Relaxed structures: P63/mmc MnTe(11-20) on F-43m AlAs(110)

3 cells of MnTe(11-20) on 6 of AlAs(110), with [1-100] along [1-1-2]; the film is strained by −0.4% and −2.6% in the plane and +1.4% along its normal. The learned potential PET-MAD placed the film on the substrate, for up to three pairs of terminations. DFT then relaxed up to 6 Å on each side of the interface, with the rest of the substrate held and the rest of the film rigid, and the same atoms of each slab alone.

The interface (54 Al, 54 As, 66 Mn and 66 Te atoms), relaxed in r2SCAN+rVV10:
240
Lattice="4.0073 5.6672 0 -16.0292 11.3344 0 0 0 53.76" pbc="T T F"
As -2.008 4.08 6.777
As 2 4.08 6.777
As -10.022 9.747 6.777
As -6.015 9.747 6.777
As -2.008 9.747 6.777
As -10.022 15.415 6.777
Al -4.011 5.238 7.456
Al -0.003 5.238 7.456
Al -12.025 10.905 7.456
Al -8.018 10.905 7.456
Al -4.011 10.905 7.456
Al -12.025 16.573 7.456
Al -2.003 2.849 8.899
Al 2.004 2.849 8.899
Al -10.018 8.516 8.899
Al -6.01 8.516 8.899
Al -2.003 8.516 8.899
Al -10.018 14.183 8.899
As -0.001 1.425 9.012
As -8.015 7.093 9.012
As -4.008 7.093 9.012
As -0.001 7.093 9.012
As -12.023 12.76 9.012
As -8.015 12.76 9.012
As -2.003 4.222 10.975
As 2.005 4.222 10.975
Al -4.006 5.652 11.015
Al 0.001 5.652 11.015
As -10.017 9.889 10.975
As -6.01 9.889 10.975
As -2.003 9.889 10.975
Al -12.02 11.32 11.015
Al -8.013 11.32 11.015
Al -4.006 11.32 11.015
As -10.017 15.556 10.975
Al -12.02 16.987 11.015
As 0 1.417 12.998
Al -2.004 2.834 12.998
Al 2.004 2.834 12.998
As -8.015 7.084 12.998
As -4.007 7.084 12.998
As 0 7.084 12.998
Al -10.018 8.501 12.998
Al -6.011 8.501 12.998
Al -2.004 8.501 12.998
As -12.022 12.751 12.998
As -8.015 12.751 12.998
Al -10.018 14.168 12.998
Al 0 0 15.001
As -6.011 4.25 15.001
As -2.004 4.25 15.001
As 2.004 4.25 15.001
Al -8.015 5.667 15.001
Al -4.007 5.667 15.001
Al 0 5.667 15.001
As -14.026 9.918 15.001
As -10.018 9.918 15.001
As -6.011 9.918 15.001
Al -12.022 11.334 15.001
Al -8.015 11.334 15.001
As 0 1.417 17.005
Al -2.004 2.834 17.005
Al 2.004 2.834 17.005
As -8.015 7.084 17.005
As -4.007 7.084 17.005
As 0 7.084 17.005
Al -10.018 8.501 17.005
Al -6.011 8.501 17.005
Al -2.004 8.501 17.005
As -12.022 12.751 17.005
As -8.015 12.751 17.005
Al -10.018 14.168 17.005
Al 0.017 0.047 19.034
As -1.973 4.287 19
As 2.029 4.285 19.014
Al -4.047 5.603 18.985
Al 0.034 5.703 19.003
As -6.033 9.847 19.044
As -2.049 9.842 19.026
As -14.012 9.949 19.018
As -10.023 9.911 19.02
Al -8.006 11.305 19.004
Al -4.039 11.276 18.983
Al -12.007 11.356 19.012
As 0.086 7.215 20.937
As 0.043 1.539 21.007
As -8.082 6.999 21.012
Al -2.12 8.332 20.996
Al -10.062 8.42 20.973
Al -6.064 8.364 21.031
As -8.03 12.707 21.012
As -12 12.812 20.975
Al -9.982 14.173 21.003
Al 2.071 2.933 21.06
Al -1.919 3.013 21.101
As -4.104 6.875 21.058
Al 0.106 5.723 22.826
As -10.09 10.1 22.784
Al -4.089 11.021 22.814
Al -4.104 5.237 22.945
As -13.91 10.173 22.867
Al 0.029 0.134 22.988
As -2.169 9.519 23.08
As -6.105 9.64 23.088
Al -7.982 11.423 23.131
As -1.83 4.273 23.227
As 2.151 4.257 23.166
Al -11.964 11.72 23.197
Mn -4.067 8.879 24.898
Mn -12.699 13.649 25.034
Te 0.521 7.236 25.102
Mn -9.706 12.076 25.247
Te 0.549 1.518 25.251
Te -4.598 6.223 25.335
Te -9.859 9.318 25.302
Te -10.089 14.809 25.268
Mn 0.644 4.347 25.404
Mn -7.106 10.432 25.494
Te -4.479 11.563 25.473
Mn -1.95 6.388 25.663
Mn -1.458 1.544 27.316
Te 2.64 4.427 27.412
Mn -11.951 9.402 27.401
Mn -14.701 11.178 27.412
Te -11.985 12.167 27.43
Te -1.338 4.424 27.475
Mn -6.555 5.741 27.492
Te -2.563 8.541 27.471
Te -7.931 12.275 27.537
Mn -3.981 3.67 27.569
Te -6.611 8.573 27.557
Mn -9.229 7.501 27.663
Te 0.645 1.708 29.528
Te 0.709 7.391 29.538
Mn -9.983 12.222 29.541
Te -10.002 15.029 29.526
Mn 0.725 4.535 29.574
Te -4.587 5.606 29.567
Mn -1.941 6.533 29.573
Mn -4.624 8.454 29.56
Te -10.005 9.398 29.576
Mn -7.306 10.324 29.61
Te -4.574 11.273 29.61
Mn -12.687 13.997 29.553
Mn -1.289 1.791 31.653
Mn -3.959 3.68 31.652
Te -1.28 4.638 31.652
Te 2.709 4.612 31.652
Mn -6.632 5.569 31.653
Mn -9.302 7.458 31.652
Te -6.623 8.416 31.652
Te -2.634 8.39 31.652
Mn -11.975 9.347 31.653
Mn -14.646 11.236 31.652
Te -11.966 12.194 31.652
Te -7.977 12.168 31.652
Te 0.705 1.778 33.737
Mn 0.715 4.624 33.738
Te -4.638 5.557 33.737
Mn -1.956 6.513 33.737
Te 0.724 7.471 33.737
Mn -4.628 8.402 33.738
Te -9.981 9.335 33.737
Mn -7.299 10.291 33.737
Te -4.619 11.25 33.737
Mn -9.971 12.181 33.738
Mn -12.642 14.069 33.737
Te -9.962 15.028 33.737
Mn -1.289 1.791 35.822
Mn -3.959 3.68 35.822
Te -1.28 4.638 35.821
Te 2.709 4.612 35.822
Mn -6.632 5.569 35.822
Mn -9.302 7.458 35.822
Te -6.623 8.416 35.821
Te -2.634 8.39 35.822
Mn -11.975 9.347 35.822
Mn -14.646 11.236 35.822
Te -11.966 12.194 35.821
Te -7.977 12.168 35.822
Te 0.705 1.778 37.906
Mn 0.715 4.624 37.907
Te -4.638 5.557 37.906
Mn -1.956 6.513 37.906
Te 0.724 7.471 37.906
Mn -4.628 8.402 37.907
Te -9.981 9.335 37.906
Mn -7.299 10.291 37.906
Te -4.619 11.25 37.906
Mn -9.971 12.181 37.907
Mn -12.642 14.069 37.906
Te -9.962 15.028 37.906
Mn -1.289 1.791 39.991
Mn -3.959 3.68 39.991
Te -1.28 4.638 39.991
Te 2.709 4.612 39.991
Mn -6.632 5.569 39.991
Mn -9.302 7.458 39.991
Te -6.623 8.416 39.991
Te -2.634 8.39 39.991
Mn -11.975 9.347 39.991
Mn -14.646 11.236 39.991
Te -11.966 12.194 39.991
Te -7.977 12.168 39.991
Mn 0.714 4.628 42.048
Mn -1.958 6.516 42.048
Mn -4.63 8.406 42.048
Mn -7.301 10.294 42.048
Mn -9.973 12.184 42.048
Mn -12.644 14.072 42.048
Te 0.706 1.782 42.227
Te -4.637 5.56 42.227
Te 0.723 7.471 42.225
Te -9.98 9.338 42.227
Te -4.62 11.249 42.225
Te -9.963 15.027 42.225
Te -1.336 4.562 44.196
Te 2.765 4.695 44.196
Te -6.68 8.34 44.196
Te -2.578 8.473 44.196
Te -12.023 12.118 44.196
Te -7.921 12.251 44.196
Mn -1.296 1.796 44.644
Mn -3.964 3.69 44.642
Mn -6.639 5.574 44.644
Mn -9.307 7.468 44.642
Mn -11.982 9.352 44.644
Mn -14.65 11.246 44.642
Mn 0.712 4.629 46.076
Mn -1.961 6.516 46.075
Mn -4.631 8.407 46.076
Mn -7.305 10.294 46.075
Mn -9.974 12.185 46.076
Mn -12.648 14.072 46.075
Te 0.821 1.95 46.843
Te -4.523 5.728 46.843
Te 0.602 7.308 46.836
Te -9.866 9.506 46.843
Te -4.742 11.086 46.836
Te -10.085 14.864 46.836

The strained slab of P63/mmc MnTe(11-20) alone (66 Mn and 66 Te atoms), relaxed in r2SCAN+rVV10:
132
Lattice="4.0073 5.6672 0 -16.0292 11.3344 0 0 0 35.84" pbc="T T F"
Te 0.845 1.966 7.1
Te -4.498 5.746 7.099
Te 0.593 7.277 7.1
Te -9.84 9.523 7.1
Te -4.749 11.056 7.099
Te -10.094 14.833 7.101
Mn 0.719 4.622 7.806
Mn -1.952 6.511 7.806
Mn -4.623 8.401 7.805
Mn -7.294 10.289 7.806
Mn -9.967 12.178 7.807
Mn -12.639 14.066 7.807
Mn -1.284 1.788 9.134
Mn -3.956 3.678 9.134
Mn -6.626 5.566 9.134
Mn -9.298 7.456 9.134
Mn -11.97 9.344 9.134
Mn -14.643 11.233 9.135
Te -1.336 4.548 9.612
Te 2.774 4.694 9.613
Te -6.678 8.327 9.612
Te -2.568 8.473 9.612
Te -12.022 12.104 9.613
Te -7.911 12.251 9.613
Te 0.718 1.784 11.572
Te -4.625 5.562 11.572
Te 0.721 7.456 11.572
Te -9.968 9.34 11.572
Te -4.622 11.234 11.572
Te -9.965 15.011 11.572
Mn 0.72 4.62 11.727
Mn -1.952 6.509 11.727
Mn -4.623 8.398 11.727
Mn -7.295 10.287 11.727
Mn -9.966 12.176 11.727
Mn -12.638 14.065 11.727
Mn -1.283 1.785 13.754
Mn -3.954 3.674 13.753
Te -1.275 4.632 13.753
Te 2.714 4.606 13.753
Mn -6.627 5.563 13.754
Mn -9.297 7.452 13.753
Te -6.618 8.41 13.753
Te -2.629 8.384 13.753
Mn -11.97 9.341 13.754
Mn -14.64 11.23 13.753
Te -11.961 12.188 13.753
Te -7.972 12.162 13.753
Te 0.71 1.772 15.838
Mn 0.72 4.618 15.838
Te -4.633 5.55 15.838
Mn -1.951 6.507 15.838
Te 0.729 7.465 15.837
Mn -4.623 8.396 15.838
Te -9.976 9.329 15.838
Mn -7.294 10.285 15.838
Te -4.614 11.243 15.837
Mn -9.966 12.174 15.838
Mn -12.637 14.063 15.838
Te -9.957 15.022 15.837
Mn -1.283 1.785 17.923
Mn -3.954 3.674 17.922
Te -1.275 4.632 17.922
Te 2.714 4.606 17.922
Mn -6.627 5.563 17.923
Mn -9.297 7.452 17.922
Te -6.618 8.41 17.922
Te -2.629 8.384 17.922
Mn -11.97 9.341 17.923
Mn -14.64 11.23 17.922
Te -11.961 12.188 17.922
Te -7.972 12.162 17.922
Te 0.71 1.772 20.007
Mn 0.72 4.618 20.007
Te -4.633 5.55 20.007
Mn -1.951 6.507 20.007
Te 0.729 7.465 20.007
Mn -4.623 8.396 20.007
Te -9.976 9.329 20.007
Mn -7.294 10.285 20.007
Te -4.614 11.243 20.007
Mn -9.966 12.174 20.007
Mn -12.637 14.063 20.007
Te -9.957 15.022 20.007
Mn -1.283 1.785 22.092
Mn -3.954 3.674 22.092
Te -1.275 4.632 22.091
Te 2.714 4.606 22.091
Mn -6.627 5.563 22.092
Mn -9.297 7.452 22.092
Te -6.618 8.41 22.091
Te -2.629 8.384 22.091
Mn -11.97 9.341 22.092
Mn -14.64 11.23 22.092
Te -11.961 12.188 22.091
Te -7.972 12.162 22.091
Mn 0.719 4.621 24.148
Mn -1.953 6.51 24.148
Mn -4.625 8.399 24.148
Mn -7.296 10.288 24.148
Mn -9.968 12.178 24.148
Mn -12.639 14.066 24.148
Te 0.711 1.776 24.328
Te -4.632 5.554 24.328
Te 0.728 7.464 24.326
Te -9.975 9.332 24.328
Te -4.615 11.242 24.326
Te -9.958 15.021 24.326
Te -1.331 4.556 26.296
Te 2.77 4.689 26.297
Te -6.674 8.334 26.296
Te -2.573 8.467 26.297
Te -12.018 12.112 26.296
Te -7.916 12.245 26.297
Mn -1.291 1.789 26.744
Mn -3.959 3.684 26.743
Mn -6.634 5.567 26.744
Mn -9.302 7.462 26.743
Mn -11.977 9.346 26.744
Mn -14.645 11.24 26.743
Mn 0.717 4.622 28.176
Mn -1.956 6.51 28.175
Mn -4.626 8.401 28.176
Mn -7.299 10.288 28.175
Mn -9.969 12.179 28.176
Mn -12.643 14.066 28.175
Te 0.826 1.944 28.944
Te -4.518 5.722 28.944
Te 0.607 7.302 28.937
Te -9.861 9.5 28.944
Te -4.737 11.08 28.937
Te -10.08 14.858 28.937
